Relaxed point defects in CoRhGa2 (P4/mmm)

Each is one defect in a periodic cell, named by the atoms that it adds and removes. Nearby atoms may have rearranged, and its site needn't be the most stable one. Unless it was free, the lattice is the bulk crystal's, which may come from another functional.

One interstitial H atom (Co8Ga16HRh8), relaxed in r2SCAN with the lattice free:
33
Lattice="5.9115 -5.8627 0 5.9115 5.8627 0 0 5.8627 5.9013" pbc="T T T"
Co 5.893 -2.927 0.007
Co 8.861 -2.908 0.007
H 2.949 -1.471 0.007
Co 5.893 -0.015 0.007
Co 8.861 -0.035 0.007
Co 2.949 0.108 0.007
Co 8.861 2.813 0.007
Co 5.917 2.935 0.007
Co 5.917 5.847 0.007
Ga 4.471 -1.471 1.439
Ga 7.389 -1.471 1.402
Ga 7.378 1.438 1.403
Ga 10.344 1.438 1.403
Ga 1.466 1.482 1.403
Ga 4.432 1.482 1.403
Ga 4.42 4.391 1.402
Ga 7.339 4.391 1.439
Rh 8.861 2.931 2.939
Rh 8.861 5.852 2.939
Rh 5.905 0.005 2.957
Rh 2.949 2.931 2.976
Rh 5.905 2.915 2.957
Rh 2.949 5.852 2.976
Rh 5.905 5.868 2.957
Rh 5.905 8.778 2.957
Ga 4.432 1.438 4.511
Ga 7.378 1.482 4.511
Ga 1.427 4.391 4.476
Ga 4.471 4.391 4.476
Ga 7.389 4.391 4.512
Ga 10.332 4.391 4.512
Ga 4.432 7.345 4.511
Ga 7.378 7.301 4.511
